Relaxed structures from a DFT study of interstitial Ni at the 90° Shockley partial in Si (Fd-3m)

They can include metastable forms and reference structures, such as a clean host or a free molecule. Learned potentials proposed many of the starting structures, and made any amorphous part.

The defect in the dipole's cell (NiSi576), relaxed in r2SCAN:
577
Lattice="18.8602 -18.9094 0.0129 21.0645 18.9094 -0.0214 0 0 15.3992" pbc="T T T"
Si 19.638 -16.151 0.014
Si 21.826 -15.348 0.015
Si 15.07 -12.994 0.01
Si 21.737 -12.991 0.01
Si 17.292 -12.202 0.013
Si 23.922 -12.162 0.008
Si 10.548 -9.861 0.012
Si 17.262 -9.836 0.009
Si 23.898 -9.82 0.005
Si 19.487 -9.052 0.008
Si 19.519 -6.691 0.008
Si 8.259 -5.881 0.006
Si 15.07 -5.895 0.001
Si 21.747 -5.902 0.005
Si 28.34 -5.932 0.021
Si 28.386 -3.588 0.03
Si 15.168 -3.529 0
Si 21.853 -3.543 0.006
Si 3.682 -2.758 0.014
Si 17.442 -2.756 0.001
Si 24.088 -2.754 -0.001
Si 17.739 -0.406 0.01
Si 1.084 0.396 0.022
Si 20.259 2.747 0.003
Si 34.013 2.707 0.013
Si 7.339 2.791 -0.004
Si 13.744 2.895 0.012
Si 29.33 3.432 0.045
Si 22.509 3.542 0.004
Si 15.953 3.605 0.003
Si 36.222 3.551 -0.002
Si 29.361 5.829 0.019
Si 16.015 5.94 0.006
Si 22.617 5.9 0.001
Si 31.607 6.648 -0.006
Si 18.226 6.71 0
Si 24.861 6.676 0.004
Si 24.893 9.043 -0.001
Si 18.248 9.056 0.002
Si 13.849 9.826 0.022
Si 20.458 9.842 -0.008
Si 27.128 9.829 0.011
Si 20.425 12.196 -0.014
Si 27.104 12.204 -0.003
Si 16.021 12.942 -0.015
Si 22.632 12.993 -0.01
Si 22.539 15.352 -0.014
Si 18.106 16.135 -0.017
Si 3.35 -0.398 0.073
Si 7.631 0.429 0.065
Si 13.827 12.16 0.056
Si 30.598 -2.853 0.157
Si 13.349 0.613 0.259
Si 31.145 -0.612 0.663
Si 11.135 0.617 1.25
Si 33.359 -0.611 1.657
Si 11.72 -3.423 1.801
Si 10.578 2.868 1.755
Si 16.317 -16.133 1.941
Si 18.523 -15.344 1.942
Si 18.423 -12.987 1.935
Si 25.024 -12.959 1.919
Si 13.895 -12.253 1.934
Si 20.63 -12.197 1.933
Si 13.892 -9.861 1.926
Si 20.597 -9.841 1.93
Si 27.187 -9.819 1.904
Si 16.132 -9.061 1.935
Si 29.405 -9.095 1.923
Si 9.43 -9.039 1.939
Si 22.805 -9.042 1.931
Si 29.401 -6.775 1.931
Si 16.167 -6.685 1.937
Si 22.835 -6.691 1.929
Si 9.435 -6.635 1.926
Si 18.414 -5.906 1.934
Si 25.05 -5.909 1.923
Si 11.687 -5.822 1.865
Si 25.141 -3.557 1.926
Si 4.836 -3.535 1.943
Si 18.518 -3.543 1.937
Si 33.754 -2.899 1.93
Si 20.77 -2.751 1.928
Si 14.058 -2.7 1.904
Si 21.047 -0.4 1.911
Si 27.618 -0.429 1.885
Si 23.319 0.389 1.863
Si 37.717 0.422 1.893
Si 23.62 2.738 1.916
Si 4.075 2.761 1.929
Si 16.966 2.756 1.933
Si 32.724 3.395 1.924
Si 19.193 3.546 1.93
Si 25.913 3.489 1.913
Si 6.226 3.608 1.9
Si 12.711 3.73 1.917
Si 32.717 5.808 1.915
Si 19.297 5.901 1.926
Si 25.988 5.866 1.919
Si 12.734 6.037 1.927
Si 14.949 6.738 1.931
Si 21.521 6.695 1.925
Si 8.342 6.768 1.858
Si 28.266 9.03 1.934
Si 14.953 9.066 1.942
Si 21.556 9.055 1.922
Si 17.152 9.847 1.926
Si 23.781 9.843 1.922
Si 17.117 12.19 1.924
Si 23.757 12.207 1.917
Si 19.314 12.973 1.911
Si 25.98 13.008 1.922
Si 19.222 15.318 1.895
Si 21.399 16.14 1.908
Si 21.082 18.501 1.917
Si 31.593 -6.009 2.02
Si 27.358 -2.786 1.956
Si 7.059 -2.705 1.951
Si 14.53 -0.372 2.005
Si 4.483 0.414 1.992
Si 16.748 0.402 1.958
Si 30.381 2.647 2.029
Si 28.249 6.63 1.957
Si 31.577 -3.684 2.091
Si 6.795 -0.339 2.1
Si 29.816 0.338 2.325
Si 11.234 -0.341 3.457
Si 10.659 -2.648 3.749
Si 36.612 -0.469 3.727
Si 34.224 0.354 3.679
Si 9.467 3.683 3.69
Si 26.089 -9.069 3.836
Si 12.775 -9.029 3.843
Si 26.093 -6.741 3.847
Si 12.792 -6.63 3.82
Si 21.849 -3.55 3.849
Si 8.311 -3.388 3.849
Si 24.076 -2.759 3.846
Si 24.297 -0.405 3.823
Si 1.111 0.403 3.835
Si 26.516 0.368 3.775
Si 33.968 2.713 3.825
Si 13.685 2.783 3.823
Si 22.523 3.539 3.842
Si 36.199 3.533 3.834
Si 22.629 5.902 3.844
Si 9.449 6.008 3.76
Si 18.208 6.688 3.849
Si 24.875 6.682 3.841
Si 11.642 6.773 3.848
Si 18.237 9.037 3.847
Si 24.911 9.058 3.842
Si 20.446 9.834 3.848
Si 20.415 12.189 3.843
Si 27.147 12.252 3.842
Si 22.623 12.979 3.84
Si 22.525 15.334 3.83
Si 18.132 16.112 3.821
Si 19.645 -16.147 3.867
Si 21.831 -15.343 3.866
Si 15.062 -13.01 3.855
Si 21.734 -12.992 3.858
Si 17.286 -12.212 3.857
Si 23.926 -12.194 3.853
Si 10.546 -9.867 3.859
Si 23.89 -9.851 3.852
Si 17.261 -9.848 3.855
Si 19.487 -9.06 3.854
Si 19.521 -6.7 3.853
Si 28.308 -6.039 3.852
Si 15.054 -5.869 3.86
Si 21.745 -5.905 3.853
Si 8.322 -5.802 3.86
Si 28.333 -3.731 3.862
Si 34.824 -3.609 3.881
Si 15.128 -3.492 3.865
Si 3.658 -2.768 3.858
Si 17.422 -2.742 3.863
Si 3.342 -0.407 3.862
Si 17.724 -0.393 3.918
Si 13.431 0.426 3.897
Si 19.996 0.396 3.869
Si 20.272 2.748 3.852
Si 26.982 2.698 3.875
Si 7.294 2.893 3.852
Si 15.901 3.554 3.854
Si 29.354 5.824 3.912
Si 15.992 5.906 3.856
Si 31.605 6.639 3.85
Si 11.638 9.092 3.855
Si 13.856 9.815 3.875
Si 27.15 9.86 3.851
Si 13.841 12.138 3.907
Si 16.02 12.957 3.861
Si 30.467 -2.868 4.027
Si 29.317 3.425 3.975
Si 7.705 0.603 4.118
Si 29.913 -0.615 4.537
Si 9.908 0.608 5.118
Si 27.696 -0.615 5.524
Ni 35.566 0.132 5.648
Si 10.445 2.852 5.623
Si 11.71 -3.433 5.734
Si 33.344 -0.462 5.697
Si 37.803 0.423 5.688
Si 8.355 6.746 5.71
Si 21.153 18.48 5.742
Si 16.301 -16.146 5.78
Si 18.511 -15.344 5.788
Si 18.416 -12.988 5.786
Si 25.021 -12.946 5.792
Si 13.938 -12.203 5.779
Si 20.625 -12.203 5.784
Si 13.914 -9.828 5.766
Si 20.589 -9.848 5.782
Si 27.191 -9.831 5.756
Si 22.796 -9.058 5.776
Si 29.396 -9.07 5.791
Si 9.428 -9.045 5.786
Si 16.15 -9.046 5.778
Si 16.181 -6.679 5.774
Si 22.817 -6.712 5.779
Si 29.392 -6.75 5.8
Si 9.434 -6.644 5.782
Si 31.596 -6.014 5.842
Si 18.425 -5.905 5.777
Si 25.028 -5.943 5.773
Si 11.681 -5.83 5.759
Si 4.82 -3.553 5.775
Si 25.089 -3.608 5.776
Si 18.533 -3.546 5.776
Si 27.298 -2.897 5.767
Si 20.783 -2.751 5.776
Si 33.69 -2.806 5.782
Si 7.028 -2.709 5.766
Si 14.018 -2.694 5.814
Si 21.065 -0.402 5.787
Si 4.32 0.407 5.816
Si 16.589 0.407 5.842
Si 23.304 0.402 5.77
Si 16.954 2.75 5.781
Si 4.078 2.771 5.778
Si 23.599 2.752 5.778
Si 19.189 3.539 5.773
Si 25.872 3.527 5.779
Si 32.849 3.52 5.784
Si 6.235 3.629 5.796
Si 12.658 3.584 5.75
Si 12.703 5.929 5.758
Si 19.295 5.898 5.774
Si 25.972 5.893 5.777
Si 32.78 5.89 5.772
Si 14.915 6.695 5.781
Si 21.523 6.686 5.771
Si 28.227 6.665 5.807
Si 14.936 9.034 5.796
Si 21.556 9.046 5.77
Si 28.257 9.05 5.784
Si 17.144 9.814 5.773
Si 23.781 9.831 5.769
Si 17.121 12.155 5.769
Si 23.752 12.196 5.764
Si 19.308 12.978 5.768
Si 25.973 12.992 5.766
Si 19.22 15.333 5.763
Si 21.413 16.12 5.763
Si 31.568 -3.695 5.898
Si 6.528 -0.374 5.878
Si 14.266 -0.333 5.942
Si 30.624 2.697 5.889
Si 31.206 0.393 6.199
Si 9.815 -0.373 7.304
Si 26.776 0.331 7.539
Si 10.409 -2.68 7.591
Si 24.453 -0.411 7.639
Si 36.735 -0.423 7.646
Si 34.486 0.415 7.642
Si 9.464 3.676 7.583
Si 9.441 5.998 7.637
Si 19.639 -16.15 7.712
Si 21.827 -15.349 7.714
Si 15.07 -12.993 7.708
Si 21.737 -12.991 7.71
Si 17.292 -12.199 7.713
Si 23.922 -12.162 7.708
Si 10.547 -9.86 7.714
Si 17.262 -9.834 7.709
Si 23.897 -9.82 7.705
Si 12.784 -9.05 7.694
Si 19.488 -9.051 7.708
Si 26.105 -9.04 7.682
Si 12.814 -6.665 7.671
Si 19.519 -6.69 7.708
Si 26.125 -6.701 7.698
Si 8.26 -5.882 7.706
Si 15.07 -5.895 7.701
Si 21.747 -5.901 7.705
Si 28.337 -5.936 7.721
Si 28.379 -3.591 7.729
Si 34.812 -3.633 7.677
Si 8.186 -3.509 7.694
Si 15.169 -3.529 7.7
Si 21.853 -3.542 7.706
Si 3.684 -2.759 7.716
Si 17.443 -2.756 7.701
Si 24.088 -2.753 7.699
Si 17.739 -0.406 7.709
Si 1.094 0.396 7.733
Si 19.978 0.398 7.692
Si 20.259 2.747 7.703
Si 27.021 2.693 7.666
Si 33.994 2.738 7.724
Si 7.339 2.791 7.696
Si 13.744 2.895 7.712
Si 29.326 3.438 7.749
Si 22.509 3.542 7.703
Si 15.953 3.605 7.703
Si 36.217 3.552 7.698
Si 29.359 5.834 7.721
Si 16.015 5.94 7.706
Si 22.617 5.9 7.701
Si 31.606 6.649 7.698
Si 11.645 6.739 7.679
Si 18.226 6.709 7.7
Si 24.862 6.677 7.704
Si 24.893 9.044 7.7
Si 11.643 9.061 7.687
Si 18.248 9.055 7.702
Si 13.849 9.824 7.722
Si 20.457 9.845 7.696
Si 27.128 9.828 7.711
Si 20.424 12.199 7.693
Si 27.104 12.204 7.697
Si 16.021 12.941 7.684
Si 22.633 12.989 7.693
Si 22.543 15.347 7.695
Si 18.113 16.129 7.686
Si 3.357 -0.399 7.779
Si 7.631 0.428 7.766
Si 13.827 12.156 7.756
Si 30.59 -2.86 7.855
Si 13.35 0.613 7.958
Si 31.115 -0.615 8.369
Si 11.136 0.617 8.949
Si 33.32 -0.627 9.355
Si 11.72 -3.423 9.501
Si 10.578 2.868 9.455
Si 16.317 -16.139 9.633
Si 18.522 -15.346 9.638
Si 18.422 -12.988 9.634
Si 25.024 -12.959 9.619
Si 13.896 -12.253 9.634
Si 20.629 -12.198 9.633
Si 13.892 -9.86 9.626
Si 20.597 -9.842 9.629
Si 27.186 -9.82 9.603
Si 16.132 -9.061 9.636
Si 29.404 -9.097 9.623
Si 9.43 -9.038 9.64
Si 22.805 -9.042 9.631
Si 29.399 -6.778 9.631
Si 16.167 -6.685 9.637
Si 22.834 -6.692 9.629
Si 9.435 -6.634 9.626
Si 18.414 -5.906 9.634
Si 25.049 -5.91 9.623
Si 11.687 -5.822 9.565
Si 25.139 -3.558 9.626
Si 4.836 -3.536 9.645
Si 18.519 -3.543 9.637
Si 33.749 -2.91 9.624
Si 20.77 -2.752 9.627
Si 14.058 -2.7 9.604
Si 21.046 -0.4 9.61
Si 27.607 -0.429 9.586
Si 23.318 0.389 9.562
Si 37.7 0.414 9.591
Si 23.62 2.738 9.616
Si 4.075 2.76 9.629
Si 16.967 2.756 9.633
Si 32.719 3.404 9.64
Si 19.193 3.546 9.63
Si 25.913 3.489 9.615
Si 6.226 3.608 9.6
Si 12.712 3.73 9.617
Si 32.715 5.814 9.623
Si 19.297 5.9 9.626
Si 25.987 5.866 9.619
Si 12.734 6.037 9.627
Si 14.95 6.738 9.631
Si 21.522 6.695 9.625
Si 8.341 6.767 9.558
Si 28.266 9.03 9.635
Si 14.953 9.065 9.643
Si 21.556 9.054 9.624
Si 17.152 9.847 9.626
Si 23.781 9.843 9.623
Si 17.117 12.19 9.623
Si 23.758 12.207 9.621
Si 19.311 12.982 9.619
Si 25.98 13.007 9.623
Si 19.214 15.331 9.611
Si 21.396 16.143 9.611
Si 21.073 18.502 9.618
Si 31.591 -6.013 9.718
Si 27.355 -2.787 9.656
Si 7.059 -2.705 9.652
Si 14.531 -0.372 9.705
Si 4.485 0.415 9.697
Si 16.748 0.402 9.657
Si 30.377 2.647 9.733
Si 28.248 6.631 9.66
Si 31.571 -3.688 9.788
Si 6.796 -0.339 9.803
Si 29.801 0.339 10.032
Si 11.235 -0.341 11.157
Si 10.66 -2.647 11.449
Si 34.248 0.333 11.363
Si 9.468 3.684 11.39
Si 26.088 -9.07 11.536
Si 12.775 -9.03 11.543
Si 26.092 -6.743 11.547
Si 12.792 -6.63 11.52
Si 21.848 -3.55 11.549
Si 8.312 -3.387 11.549
Si 24.074 -2.76 11.547
Si 24.292 -0.406 11.524
Si 36.565 -0.415 11.464
Si 1.102 0.403 11.537
Si 26.509 0.368 11.478
Si 33.981 2.702 11.524
Si 13.685 2.783 11.523
Si 22.523 3.538 11.542
Si 36.205 3.532 11.531
Si 22.629 5.901 11.544
Si 9.45 6.008 11.46
Si 18.208 6.688 11.549
Si 24.875 6.681 11.542
Si 11.642 6.773 11.548
Si 18.237 9.038 11.547
Si 24.911 9.057 11.543
Si 20.446 9.835 11.549
Si 20.414 12.19 11.545
Si 27.147 12.252 11.543
Si 22.621 12.984 11.542
Si 22.52 15.341 11.535
Si 18.109 16.147 11.529
Si 19.645 -16.148 11.563
Si 21.83 -15.343 11.565
Si 15.062 -13.011 11.554
Si 21.733 -12.992 11.558
Si 17.286 -12.215 11.557
Si 23.925 -12.195 11.553
Si 10.546 -9.865 11.562
Si 23.889 -9.851 11.552
Si 17.261 -9.849 11.555
Si 19.487 -9.061 11.554
Si 19.52 -6.701 11.553
Si 28.307 -6.041 11.552
Si 15.054 -5.869 11.56
Si 21.745 -5.905 11.553
Si 8.323 -5.802 11.56
Si 28.33 -3.733 11.562
Si 34.819 -3.611 11.579
Si 15.128 -3.492 11.565
Si 3.656 -2.767 11.559
Si 17.422 -2.742 11.563
Si 3.335 -0.406 11.563
Si 17.724 -0.393 11.618
Si 13.431 0.426 11.596
Si 19.996 0.396 11.569
Si 20.272 2.747 11.552
Si 26.982 2.697 11.576
Si 7.294 2.893 11.552
Si 15.902 3.554 11.553
Si 29.354 5.822 11.614
Si 15.992 5.906 11.556
Si 31.604 6.642 11.556
Si 11.638 9.093 11.556
Si 13.856 9.817 11.575
Si 27.15 9.86 11.552
Si 13.841 12.139 11.607
Si 16.02 12.956 11.559
Si 30.464 -2.87 11.725
Si 29.319 3.422 11.68
Si 7.706 0.603 11.819
Si 29.904 -0.62 12.236
Si 9.909 0.609 12.818
Si 27.69 -0.617 13.224
Si 10.446 2.853 13.323
Si 11.711 -3.433 13.434
Si 33.414 -0.428 13.405
Si 37.697 0.393 13.387
Si 12.659 3.585 13.45
Si 8.356 6.748 13.41
Si 21.103 18.509 13.434
Si 16.297 -16.157 13.48
Si 18.505 -15.358 13.487
Si 18.411 -12.999 13.485
Si 25.022 -12.944 13.492
Si 13.938 -12.205 13.479
Si 20.62 -12.208 13.484
Si 20.586 -9.853 13.482
Si 13.914 -9.83 13.466
Si 27.194 -9.828 13.456
Si 22.794 -9.061 13.476
Si 29.399 -9.065 13.491
Si 9.428 -9.043 13.487
Si 16.15 -9.048 13.477
Si 16.18 -6.68 13.474
Si 22.816 -6.714 13.479
Si 29.397 -6.743 13.5
Si 9.433 -6.643 13.482
Si 31.602 -6.001 13.541
Si 18.425 -5.905 13.477
Si 25.027 -5.945 13.473
Si 11.681 -5.83 13.459
Si 4.82 -3.552 13.474
Si 25.088 -3.61 13.476
Si 18.532 -3.547 13.476
Si 27.298 -2.899 13.468
Si 20.782 -2.752 13.476
Si 33.704 -2.792 13.482
Si 7.028 -2.708 13.465
Si 14.018 -2.694 13.513
Si 21.064 -0.402 13.488
Si 4.319 0.408 13.514
Si 16.589 0.407 13.541
Si 23.302 0.402 13.471
Si 16.954 2.749 13.48
Si 4.077 2.772 13.478
Si 23.599 2.751 13.478
Si 19.189 3.538 13.473
Si 25.872 3.526 13.48
Si 32.856 3.506 13.484
Si 6.234 3.63 13.495
Si 12.703 5.93 13.458
Si 19.295 5.897 13.473
Si 25.972 5.892 13.477
Si 32.782 5.881 13.472
Si 14.915 6.696 13.481
Si 21.524 6.684 13.469
Si 28.227 6.665 13.508
Si 14.936 9.036 13.496
Si 21.557 9.043 13.468
Si 28.258 9.05 13.484
Si 17.144 9.816 13.473
Si 23.781 9.832 13.468
Si 17.121 12.157 13.469
Si 23.752 12.197 13.463
Si 19.306 12.987 13.465
Si 25.972 12.993 13.465
Si 19.215 15.345 13.458
Si 21.404 16.146 13.46
Si 31.579 -3.678 13.597
Si 6.527 -0.374 13.577
Si 14.266 -0.333 13.642
Si 30.633 2.677 13.588
Si 31.229 0.37 13.877
Si 9.815 -0.372 15.003
Si 26.777 0.33 15.24
Si 10.409 -2.68 15.291
Si 24.453 -0.411 15.339
Si 36.731 -0.408 15.348
Si 34.522 0.373 15.292
Si 9.464 3.676 15.282
Si 9.441 5.999 15.337
Si 12.784 -9.051 15.393
Si 26.106 -9.039 15.382
Si 12.814 -6.665 15.37
Si 26.127 -6.699 15.397
Si 34.809 -3.632 15.381
Si 8.186 -3.508 15.393
Si 19.978 0.398 15.392
Si 27.023 2.691 15.365
Si 11.646 6.741 15.378
Si 11.643 9.063 15.387
